Relaxed structures from a DFT study of these cases:
- bulk polar (Pca21) HfO2; stress-free
- bulk AlB2-type TiB2; stress-free
- a shorted capacitor of polar (Pca21) HfO2 (001) between B-ended TiB2(0001) electrodes; 8 cation planes thick, AlB2-type TiB2 strained to fit the film, abrupt single-domain model

They can include metastable forms, forms that only their symmetry keeps from distorting, and reference structures, such as a clean host or a free molecule. Many lattices were held, and may come from another functional. Learned potentials proposed many of the starting structures, and made any amorphous part.

A periodic stack of film and electrode (80 B, 48 Hf, 96 O and 30 Ti atoms), relaxed in r2SCAN+rVV10 with its third lattice vector free:
254
Lattice="5.2214 0 0 0 15.0354 0 -2.214 1.5292 31.8154" pbc="T T T"
Hf 2.576 12.64 0.18
Hf 5.044 10.07 0.309
O 0.818 1.709 0.507
O 3.322 6.125 0.515
O 3.487 1.065 0.682
O 0.752 6.805 0.654
O 0.777 11.757 0.83
O 4.061 3.719 0.918
O 3.342 11.016 1.012
O 1.445 4.096 1.108
O 1.449 14.177 1.138
O 4.075 13.685 1.288
O 3.962 8.63 1.394
O 1.395 9.109 1.398
Hf 0.2 2.725 2.352
Hf 2.786 5.069 2.384
Hf 2.848 15.078 2.508
Hf 0.22 7.708 2.606
Hf 0.218 12.711 2.602
Hf 2.816 10.015 2.733
O 4.588 1.025 3.144
O 1.936 1.753 3.065
O 4.571 5.972 3.083
O 1.978 6.726 3.193
O 4.619 10.986 3.293
O 1.976 11.775 3.274
O 3.846 3.658 3.58
O 1.239 4.069 3.649
O 1.287 14.133 3.741
O 3.881 13.697 3.781
O 3.916 8.622 3.882
O 1.275 9.061 3.884
Hf 2.469 2.708 4.934
Hf -0.138 5.017 4.955
Hf -0.139 15.069 5.026
Hf 2.467 7.696 5.119
Hf 2.479 12.74 5.087
Hf -0.133 10.034 5.156
O 3.31 0.991 5.626
O 0.729 1.75 5.632
O 3.329 5.962 5.649
O 0.683 6.731 5.671
O 3.293 10.979 5.703
O 0.702 11.787 5.712
O 4.025 3.635 6.184
O 1.415 4.079 6.204
O 4.023 13.689 6.292
O 1.397 14.127 6.277
O 3.995 8.642 6.357
O 1.399 9.075 6.361
Hf 0.213 2.702 7.49
Hf 2.817 5.015 7.503
Hf 2.822 15.051 7.543
Hf 0.204 7.712 7.6
Hf 2.822 10.043 7.623
Hf 0.213 12.728 7.582
O 4.592 0.982 8.145
O 1.968 1.75 8.16
O 4.574 5.97 8.178
O 1.987 6.743 8.165
O 4.624 10.962 8.151
O 2.006 11.807 8.155
O 3.881 3.639 8.749
O 1.269 4.079 8.754
O 3.909 8.643 8.841
O 1.28 9.085 8.848
O 3.887 13.679 8.803
O 1.296 14.127 8.792
Hf 2.461 2.7 10.022
Hf -0.149 5.017 10.029
Hf -0.137 15.039 10.044
Hf 2.472 7.723 10.077
Hf -0.148 10.053 10.12
Hf 2.464 12.716 10.088
O 3.239 10.913 10.547
O 0.634 11.856 10.547
O 3.31 0.978 10.654
O 0.696 1.757 10.677
O 3.31 5.967 10.697
O 0.692 6.745 10.667
O 4.007 3.637 11.297
O 1.397 4.083 11.296
O 3.967 8.619 11.333
O 1.398 9.081 11.342
O 4.014 13.678 11.311
O 1.365 14.146 11.302
Hf 0.21 2.696 12.539
Hf 2.821 5.015 12.545
Hf 0.2 7.717 12.54
Hf 2.826 15.039 12.521
Hf 2.841 10.07 12.592
Hf 0.235 12.697 12.567
O -0.464 10.802 12.783
O 2.138 11.959 12.791
O 2.015 1.787 13.149
O -0.621 0.97 13.17
O -0.612 5.943 13.185
O 1.974 6.736 13.186
O 1.283 4.081 13.849
O 3.963 8.558 13.844
O 1.28 9.064 13.827
O 3.903 13.684 13.803
O 1.359 14.193 13.817
O 3.899 3.64 13.85
O 3.111 10.737 14.817
Hf -0.175 10.112 14.942
O 0.498 12.019 14.852
Hf 2.449 12.654 14.94
Hf 2.465 2.649 15.005
Hf -0.142 5.067 15.032
Hf 2.428 7.747 15.019
Hf -0.159 14.979 15.017
O 3.306 0.937 15.645
O 0.665 1.75 15.565
O 3.249 5.942 15.615
O 0.682 6.778 15.705
O 3.952 3.621 16.429
O 1.308 4.053 16.425
O 3.832 8.55 16.419
O 1.361 9.108 16.387
O 3.964 13.607 16.351
O 1.307 14.16 16.377
O -0.531 10.857 16.942
O 2.084 11.844 16.932
Hf 0.179 2.538 17.423
Hf 2.798 5.035 17.42
Hf 0.262 12.612 17.38
Hf 2.857 10.121 17.458
Hf 2.817 14.943 17.52
Hf 0.14 7.91 17.556
O 2.11 1.82 17.897
O -0.68 6.05 17.922
O -0.47 15.674 17.892
O 1.797 6.767 18.212
B 2.068 1.753 19.442
B -0.585 6.217 19.439
B -0.518 15.305 19.402
B 2.135 7.778 19.504
B 1.207 9.284 19.525
B 1.256 6.209 19.591
B -0.558 9.306 19.582
B 2.037 13.721 19.567
B 3.793 13.719 19.575
B -0.574 3.271 19.667
B 1.148 3.293 19.728
B 3.831 7.83 19.709
B 2.07 10.769 19.7
B 3.786 10.781 19.698
B 1.168 12.244 19.691
B -0.545 12.251 19.683
B 2.071 4.688 19.766
B 3.748 4.692 19.781
B 1.231 15.212 19.77
B 3.814 1.798 19.854
Ti 0.347 1.72 21.177
Ti 0.294 4.766 21.218
Ti 2.945 6.282 21.197
Ti 0.348 7.768 21.16
Ti 0.327 10.741 21.229
Ti 2.929 12.281 21.222
Ti 0.324 13.768 21.212
Ti 2.958 15.272 21.159
Ti 2.908 3.228 21.263
Ti 2.956 9.283 21.262
B -1.418 1.735 22.844
B 2.062 1.733 22.818
B -0.549 3.242 22.823
B 1.188 3.245 22.836
B -1.418 4.754 22.83
B 2.063 4.751 22.828
B -0.539 6.261 22.803
B 1.2 6.261 22.807
B -1.405 7.765 22.827
B 2.074 7.761 22.811
B -0.534 9.259 22.821
B 1.202 9.264 22.829
B -1.408 10.77 22.835
B 2.07 10.767 22.839
B -0.541 12.275 22.831
B 1.198 12.269 22.835
B -1.414 13.772 22.836
B 2.068 13.775 22.826
B -0.544 15.274 22.81
B 1.196 15.269 22.837
Ti 0.327 1.744 24.442
Ti 2.933 3.25 24.433
Ti 0.324 4.749 24.42
Ti 2.94 6.262 24.417
Ti 0.333 7.749 24.424
Ti 2.944 9.265 24.449
Ti 0.329 10.76 24.443
Ti 2.931 12.267 24.448
Ti 0.323 13.776 24.439
Ti 2.943 15.277 24.438
B -1.417 1.758 26.04
B 2.064 1.752 26.038
B -0.543 3.254 26.029
B 1.195 3.255 26.041
B -1.414 4.752 26.034
B 2.068 4.753 26.027
B -0.544 6.248 26.03
B 1.2 6.247 26.026
B 2.073 7.749 26.041
B -1.413 7.752 26.042
B -0.539 9.247 26.041
B 1.202 9.25 26.046
B -0.543 12.265 26.034
B 1.198 12.266 26.047
B -1.414 13.775 26.047
B 2.068 13.772 26.047
B -0.55 15.289 26.038
B 1.195 15.288 26.046
B -1.41 10.756 26.065
B 2.07 10.753 26.065
Ti 2.945 3.293 27.626
Ti 0.334 4.748 27.632
Ti 2.93 6.252 27.634
Ti 0.331 7.687 27.606
Ti 0.327 13.816 27.623
Ti 2.928 15.315 27.643
Ti 0.324 1.785 27.682
Ti 2.951 9.24 27.715
Ti 0.332 10.724 27.67
Ti 2.929 12.243 27.688
B -0.537 12.303 28.928
B 2.108 1.855 29.12
B 1.158 9.132 29.128
B -0.488 9.169 29.133
B -1.457 1.802 29.193
B -0.53 3.229 29.24
B 2.007 4.75 29.246
B -1.419 7.765 29.242
B 1.146 12.299 29.201
B -1.412 13.778 29.206
B 2.05 13.757 29.175
B -0.596 15.326 29.196
B 1.169 3.268 29.298
B -1.457 4.706 29.304
B 1.244 6.241 29.266
B -0.509 6.289 29.338
B 2.1 7.722 29.272
B 2.002 10.686 29.328
B -1.323 10.757 29.341
B 1.218 15.368 29.293
O -1.03 5.476 30.522
O 1.625 13.038 30.452
O -1.041 14.575 30.45
O 1.336 15.503 30.746
O 1.729 10.504 30.761
O -1.02 10.909 30.77
Hf 0.3 4.173 31.696
Hf 2.841 6.789 31.657
Hf 0.241 9.449 31.798
Hf 2.872 16.543 31.757
